Relaxed structures from a DFT study of the hcp Ru(0001) / MnP-type PtSi(010) junction

They can include metastable forms and reference structures, such as a clean host or a free molecule. Learned potentials proposed many of the starting structures, and made any amorphous part.

The stack (42 Pt, 80 Ru and 42 Si atoms), relaxed in r2SCAN under constraints:
164
Lattice="5.5125 0 0 0 18.295 0 0 0 36" pbc="T T F"
Ru 0 1.533 6.5
Ru 2.756 1.533 6.5
Ru 1.378 3.82 6.5
Ru 4.134 3.82 6.5
Ru 0 6.106 6.5
Ru 2.756 6.106 6.5
Ru 1.378 8.393 6.5
Ru 4.134 8.393 6.5
Ru 0 10.68 6.5
Ru 2.756 10.68 6.5
Ru 1.378 12.967 6.5
Ru 4.134 12.967 6.5
Ru 0 15.254 6.5
Ru 2.756 15.254 6.5
Ru 1.378 17.541 6.5
Ru 4.134 17.541 6.5
Ru 1.378 2.279 8.634
Ru 4.134 2.279 8.634
Ru 0 4.566 8.634
Ru 2.756 4.566 8.634
Ru 1.378 6.853 8.634
Ru 4.134 6.853 8.634
Ru 0 9.139 8.634
Ru 2.756 9.139 8.634
Ru 1.378 11.426 8.634
Ru 4.134 11.426 8.634
Ru 0 13.713 8.634
Ru 2.756 13.713 8.634
Ru 1.378 16 8.634
Ru 4.134 16 8.634
Ru 0 18.287 8.634
Ru 2.756 18.287 8.634
Ru 4.149 8.392 10.749
Ru 0.014 1.538 10.78
Ru 2.741 1.526 10.768
Ru 1.39 3.822 10.782
Ru 4.141 3.814 10.762
Ru 0.001 6.096 10.76
Ru 2.775 6.096 10.762
Ru 1.376 8.39 10.759
Ru 2.754 10.695 10.751
Ru 5.506 10.688 10.754
Ru 1.36 12.983 10.771
Ru 4.125 12.975 10.768
Ru 2.737 15.265 10.782
Ru 5.504 15.262 10.785
Ru 1.382 17.537 10.758
Ru 4.12 17.554 10.785
Ru 2.78 9.156 12.841
Ru 1.426 2.312 12.928
Ru 4.111 2.264 12.888
Ru 0.033 4.541 12.925
Ru 2.789 4.549 12.929
Ru 1.395 6.816 12.875
Ru 4.184 6.848 12.883
Ru 0 9.155 12.881
Ru 1.358 11.446 12.877
Ru 4.114 11.436 12.903
Ru 2.723 13.74 12.92
Ru 5.455 13.742 12.93
Ru 4.125 16.016 12.892
Ru 0.04 18.286 12.895
Ru 1.327 16.012 12.962
Ru 2.707 18.287 12.954
Ru 0.016 1.558 14.93
Ru 2.821 6.116 14.935
Ru 1.446 8.348 14.872
Ru 4.167 3.806 14.997
Ru 0.062 6.091 14.972
Ru 4.14 8.366 14.96
Ru 0.001 10.678 15.02
Ru 2.695 10.704 14.964
Ru 1.336 13.005 14.967
Ru 4.033 12.973 14.969
Ru 2.697 15.286 15.048
Ru 1.328 17.575 15.023
Ru 4.155 17.625 14.983
Ru 2.792 1.512 15.098
Ru 1.432 3.862 15.172
Ru 5.373 15.241 15.223
Si 0.254 8.972 16.813
Si 1.137 2.188 17.006
Si 4.157 10.991 16.952
Si 1.42 14.71 16.987
Si 3.795 16.472 17.021
Si 3.548 4.638 17.099
Pt 2.631 9.014 17.137
Pt 4.695 0.656 17.289
Pt 1.788 6.269 17.431
Pt 4.559 6.904 17.424
Pt 2.212 12.311 17.467
Pt 5.014 13.26 17.453
Si 2.876 1.434 18.588
Pt 1.86 3.836 18.925
Pt 2.096 16.036 18.876
Pt 4.616 3.151 18.965
Si 0.082 5.454 18.954
Pt 4.791 9.469 18.997
Si 0.367 11.735 19.049
Si 0.291 17.757 18.956
Si 2.89 7.683 19.116
Si 3.142 13.763 19.057
Pt 4.853 15.502 19.153
Pt 2.021 10.094 19.514
Pt 2.035 0.203 20.535
Si 0.993 2.505 20.727
Si 3.654 4.5 20.719
Pt 1.933 6.225 20.831
Pt 4.686 6.892 20.782
Si 0.888 8.555 20.838
Si 1.107 14.793 20.783
Si 3.798 16.852 20.8
Pt 4.79 0.832 20.918
Si 3.872 10.779 20.866
Pt 2.1 12.499 20.946
Pt 4.867 13.078 20.852
Si 2.963 1.513 22.506
Pt 4.691 3.247 22.574
Pt 1.935 3.864 22.571
Si 0.195 5.56 22.59
Si 2.972 7.613 22.587
Pt 4.717 9.308 22.631
Pt 1.969 9.966 22.589
Si 0.261 11.685 22.636
Pt 4.781 15.455 22.639
Pt 2.019 16.175 22.558
Si 0.264 17.799 22.616
Si 3.023 13.831 22.677
Pt 2.032 0.184 24.394
Pt 4.789 0.869 24.394
Si 1.013 2.544 24.394
Si 3.769 4.607 24.394
Pt 2.032 6.283 24.394
Pt 4.789 6.967 24.394
Si 1.013 8.643 24.394
Si 3.769 10.705 24.394
Pt 2.032 12.381 24.394
Pt 4.789 13.065 24.394
Si 1.013 14.741 24.394
Si 3.769 16.804 24.394
Si 2.987 1.558 26.192
Pt 4.724 3.233 26.192
Pt 1.967 3.918 26.192
Si 0.23 5.593 26.192
Si 2.987 7.656 26.192
Pt 4.724 9.332 26.192
Pt 1.967 10.016 26.192
Si 0.23 11.692 26.192
Si 2.987 13.754 26.192
Pt 4.724 15.43 26.192
Pt 1.967 16.114 26.192
Si 0.23 17.79 26.192
Pt 2.032 0.184 27.99
Pt 4.789 0.869 27.99
Si 1.013 2.544 27.99
Si 3.769 4.607 27.99
Pt 2.032 6.283 27.99
Pt 4.789 6.967 27.99
Si 1.013 8.643 27.99
Si 3.769 10.705 27.99
Pt 2.032 12.381 27.99
Pt 4.789 13.065 27.99
Si 1.013 14.741 27.99
Si 3.769 16.804 27.99

The stack (42 Pt, 79 Ru and 42 Si atoms), relaxed in r2SCAN under constraints:
163
Lattice="5.5125 0 0 0 18.295 0 0 0 36" pbc="T T F"
Ru 0 1.533 6.5
Ru 2.756 1.533 6.5
Ru 1.378 3.82 6.5
Ru 4.134 3.82 6.5
Ru 0 6.106 6.5
Ru 2.756 6.106 6.5
Ru 1.378 8.393 6.5
Ru 4.134 8.393 6.5
Ru 0 10.68 6.5
Ru 2.756 10.68 6.5
Ru 1.378 12.967 6.5
Ru 4.134 12.967 6.5
Ru 0 15.254 6.5
Ru 2.756 15.254 6.5
Ru 1.378 17.541 6.5
Ru 4.134 17.541 6.5
Ru 1.378 2.279 8.634
Ru 4.134 2.279 8.634
Ru 0 4.566 8.634
Ru 2.756 4.566 8.634
Ru 1.378 6.853 8.634
Ru 4.134 6.853 8.634
Ru 0 9.139 8.634
Ru 2.756 9.139 8.634
Ru 1.378 11.426 8.634
Ru 4.134 11.426 8.634
Ru 0 13.713 8.634
Ru 2.756 13.713 8.634
Ru 1.378 16 8.634
Ru 4.134 16 8.634
Ru 0 18.287 8.634
Ru 2.756 18.287 8.634
Ru 1.381 3.825 10.738
Ru 4.125 17.554 10.746
Ru 0.006 1.534 10.753
Ru 2.762 1.538 10.758
Ru 4.146 3.819 10.763
Ru 0.002 6.104 10.773
Ru 2.767 6.107 10.77
Ru 1.372 8.387 10.775
Ru 4.134 8.392 10.766
Ru 2.758 10.687 10.776
Ru 5.502 10.681 10.766
Ru 1.371 12.983 10.787
Ru 4.128 12.968 10.781
Ru 2.754 15.249 10.751
Ru 5.505 15.261 10.78
Ru 1.389 17.537 10.766
Ru 1.401 2.319 12.844
Ru 0.009 0.007 12.869
Ru 2.729 0.04 12.902
Ru 4.163 2.258 12.901
Ru 2.709 4.544 12.867
Ru 0.098 4.56 12.904
Ru 1.375 6.831 12.918
Ru 4.163 6.846 12.899
Ru 2.744 9.128 12.88
Ru 5.501 9.127 12.928
Ru 1.354 11.444 12.892
Ru 4.134 11.44 12.925
Ru 5.455 13.735 12.923
Ru 1.392 15.986 12.908
Ru 4.097 16.04 12.897
Ru 2.782 13.728 12.959
Ru 4.177 3.868 14.829
Ru 2.675 10.645 14.939
Ru 4.139 17.658 14.914
Ru 0.135 1.589 14.976
Ru 2.83 6.021 14.963
Ru 4.114 8.348 14.997
Ru 1.379 8.379 14.993
Ru 0.064 10.641 14.961
Ru 1.368 12.982 15.027
Ru 2.783 15.306 15.006
Ru 5.437 15.362 15
Ru 1.32 17.545 15.003
Ru 2.726 1.649 15.102
Ru 0.022 6.049 15.201
Ru 4.074 12.915 15.184
Si 4.404 2.313 16.836
Si 0.008 13.906 16.877
Si 2.424 0.11 16.961
Pt 1.003 3.611 17.021
Si 1.707 6.035 16.979
Si 5.244 8.045 17.023
Si 2.331 12.179 17.026
Pt 3.787 4.719 17.287
Pt 1.381 9.878 17.338
Pt 4.139 10.447 17.261
Pt 1.321 15.991 17.291
Pt 4.08 16.657 17.345
Pt 4.046 12.957 18.718
Pt 3.988 0.868 18.824
Si 2.798 3.161 18.785
Si 0.165 5.049 18.823
Si 3.044 15.207 18.844
Pt 1.225 1.343 18.94
Pt 1.281 7.416 18.916
Si 3.076 9.12 18.907
Si 0.296 11.239 18.928
Si 0.263 17.396 18.867
Pt 4.033 6.902 19.037
Pt 1.278 13.557 19.03
Si 4.953 2.111 20.645
Pt 3.949 4.431 20.648
Si 4.986 14.295 20.612
Pt 3.986 16.651 20.626
Si 2.237 0.036 20.666
Pt 1.194 3.772 20.691
Si 2.213 6.104 20.705
Si 5.016 8.225 20.724
Pt 4.031 10.566 20.68
Si 2.282 12.201 20.728
Pt 1.228 15.995 20.73
Pt 1.272 9.851 20.757
Pt 4.029 0.733 22.45
Pt 4.051 12.945 22.435
Pt 1.274 1.402 22.48
Si 3.014 3.086 22.465
Si 0.24 5.141 22.481
Pt 4.032 6.824 22.474
Pt 1.28 7.495 22.501
Si 3.035 9.18 22.479
Si 0.27 11.261 22.49
Pt 1.293 13.601 22.507
Si 3.03 15.3 22.455
Si 0.246 17.349 22.478
Si 2.242 0.034 24.27
Si 4.998 2.097 24.27
Pt 1.223 3.773 24.27
Pt 3.979 4.457 24.27
Si 2.242 6.133 24.27
Si 4.998 8.195 24.27
Pt 1.223 9.871 24.27
Pt 3.979 10.555 24.27
Si 2.242 12.231 24.27
Si 4.998 14.294 24.27
Pt 1.223 15.969 24.27
Pt 3.979 16.654 24.27
Pt 4.044 0.724 26.067
Pt 1.288 1.408 26.067
Si 3.025 3.084 26.067
Si 0.268 5.146 26.067
Pt 4.044 6.822 26.067
Pt 1.288 7.506 26.067
Si 3.025 9.182 26.067
Si 0.268 11.245 26.067
Pt 4.044 12.92 26.067
Pt 1.288 13.605 26.067
Si 3.025 15.28 26.067
Si 0.268 17.343 26.067
Si 2.242 0.034 27.865
Si 4.998 2.097 27.865
Pt 1.223 3.773 27.865
Pt 3.979 4.457 27.865
Si 2.242 6.133 27.865
Si 4.998 8.195 27.865
Pt 1.223 9.871 27.865
Pt 3.979 10.555 27.865
Si 2.242 12.231 27.865
Si 4.998 14.294 27.865
Pt 1.223 15.969 27.865
Pt 3.979 16.654 27.865

One of the parted halves (80 Ru atoms), relaxed in r2SCAN with the first 32 atoms held:
80
Lattice="5.5125 0 0 0 18.295 0 0 0 36" pbc="T T F"
Ru 0 1.533 6.5
Ru 2.756 1.533 6.5
Ru 1.378 3.82 6.5
Ru 4.134 3.82 6.5
Ru 0 6.106 6.5
Ru 2.756 6.106 6.5
Ru 1.378 8.393 6.5
Ru 4.134 8.393 6.5
Ru 0 10.68 6.5
Ru 2.756 10.68 6.5
Ru 1.378 12.967 6.5
Ru 4.134 12.967 6.5
Ru 0 15.254 6.5
Ru 2.756 15.254 6.5
Ru 1.378 17.541 6.5
Ru 4.134 17.541 6.5
Ru 1.378 2.279 8.634
Ru 4.134 2.279 8.634
Ru 0 4.566 8.634
Ru 2.756 4.566 8.634
Ru 1.378 6.853 8.634
Ru 4.134 6.853 8.634
Ru 0 9.139 8.634
Ru 2.756 9.139 8.634
Ru 1.378 11.426 8.634
Ru 4.134 11.426 8.634
Ru 0 13.713 8.634
Ru 2.756 13.713 8.634
Ru 1.378 16 8.634
Ru 4.134 16 8.634
Ru 0 18.287 8.634
Ru 2.756 18.287 8.634
Ru 2.755 1.532 10.768
Ru 5.512 1.532 10.768
Ru 1.377 3.819 10.768
Ru 4.134 3.819 10.768
Ru 2.756 6.106 10.768
Ru 5.512 6.106 10.768
Ru 1.377 8.393 10.768
Ru 4.134 8.393 10.768
Ru 2.756 10.68 10.768
Ru 5.512 10.68 10.768
Ru 1.377 12.966 10.768
Ru 4.134 12.967 10.768
Ru 2.756 15.253 10.768
Ru 5.512 15.253 10.768
Ru 1.377 17.54 10.768
Ru 4.134 17.54 10.768
Ru 1.379 2.279 12.918
Ru 4.135 2.279 12.918
Ru 0 4.566 12.918
Ru 2.756 4.566 12.918
Ru 1.379 6.853 12.918
Ru 4.135 6.852 12.918
Ru 0 9.14 12.918
Ru 2.757 9.14 12.918
Ru 1.379 11.426 12.918
Ru 4.135 11.427 12.918
Ru 0.001 13.713 12.918
Ru 2.757 13.713 12.918
Ru 1.379 16 12.918
Ru 4.135 16 12.918
Ru 0 18.287 12.918
Ru 2.757 18.287 12.918
Ru 0 1.54 14.974
Ru 2.757 1.54 14.974
Ru 1.38 3.826 14.974
Ru 4.133 3.826 14.974
Ru 2.758 6.114 14.974
Ru 5.512 6.114 14.974
Ru 1.381 8.4 14.974
Ru 4.132 8.4 14.974
Ru 0 10.688 14.974
Ru 2.757 10.687 14.974
Ru 1.378 12.974 14.974
Ru 4.135 12.974 14.974
Ru 0.003 15.261 14.974
Ru 2.754 15.262 14.974
Ru 1.378 17.547 14.974
Ru 4.135 17.548 14.974

One of the parted halves (42 Pt and 42 Si atoms), relaxed in r2SCAN with the first 36 atoms held:
84
Lattice="5.5125 0 0 0 18.295 0 0 0 36" pbc="T T F"
Si 0.662 1.26 24.358
Si 3.418 3.323 24.358
Pt 1.681 4.998 24.358
Pt 4.437 5.683 24.358
Si 0.662 7.358 24.358
Si 3.418 9.421 24.358
Pt 1.681 11.097 24.358
Pt 4.437 11.781 24.358
Si 0.662 13.456 24.358
Si 3.418 15.519 24.358
Pt 1.681 17.195 24.358
Pt 4.437 17.879 24.358
Si 2.635 0.273 26.156
Pt 4.372 1.949 26.156
Pt 1.616 2.633 26.156
Si 5.392 4.309 26.156
Si 2.635 6.372 26.156
Pt 4.372 8.047 26.156
Pt 1.616 8.732 26.156
Si 5.392 10.407 26.156
Si 2.635 12.47 26.156
Pt 4.372 14.146 26.156
Pt 1.616 14.83 26.156
Si 5.392 16.506 26.156
Si 0.662 1.26 27.954
Si 3.418 3.323 27.954
Pt 1.681 4.998 27.954
Pt 4.437 5.683 27.954
Si 0.662 7.358 27.954
Si 3.418 9.421 27.954
Pt 1.681 11.097 27.954
Pt 4.437 11.781 27.954
Si 0.662 13.456 27.954
Si 3.418 15.519 27.954
Pt 1.681 17.195 27.954
Pt 4.437 17.879 27.954
Si 0.66 1.118 17.175
Si 3.416 3.463 17.178
Si 0.658 7.216 17.179
Si 3.415 9.561 17.179
Si 0.658 13.313 17.178
Si 3.416 15.66 17.178
Pt 1.604 5.02 17.428
Pt 4.361 5.657 17.429
Pt 1.604 11.118 17.429
Pt 4.361 11.756 17.429
Pt 1.605 17.218 17.425
Pt 4.363 17.854 17.426
Si 2.663 0.299 18.977
Pt 4.384 2.007 18.968
Pt 1.629 2.574 18.963
Si 5.419 4.281 18.982
Si 2.663 6.396 18.98
Pt 4.384 8.105 18.969
Pt 1.629 8.672 18.965
Si 5.418 10.379 18.981
Si 2.663 12.497 18.98
Pt 4.385 14.206 18.971
Pt 1.63 14.771 18.959
Si 5.42 16.48 18.98
Si 0.66 1.25 20.746
Si 3.417 3.332 20.749
Si 0.66 7.348 20.748
Si 3.418 9.431 20.749
Si 0.661 13.447 20.745
Pt 1.673 5.001 20.805
Pt 4.43 5.677 20.811
Pt 1.673 11.1 20.805
Pt 4.43 11.777 20.808
Si 3.418 15.531 20.75
Pt 1.673 17.199 20.802
Pt 4.43 17.875 20.811
Si 2.644 0.28 22.574
Pt 4.388 1.966 22.558
Pt 1.633 2.615 22.555
Si 5.401 4.3 22.577
Si 2.644 6.378 22.575
Pt 4.388 8.065 22.557
Pt 1.633 8.715 22.554
Si 5.4 10.4 22.575
Si 2.644 12.476 22.574
Pt 4.388 14.162 22.557
Pt 1.633 14.813 22.553
Si 5.401 16.498 22.576
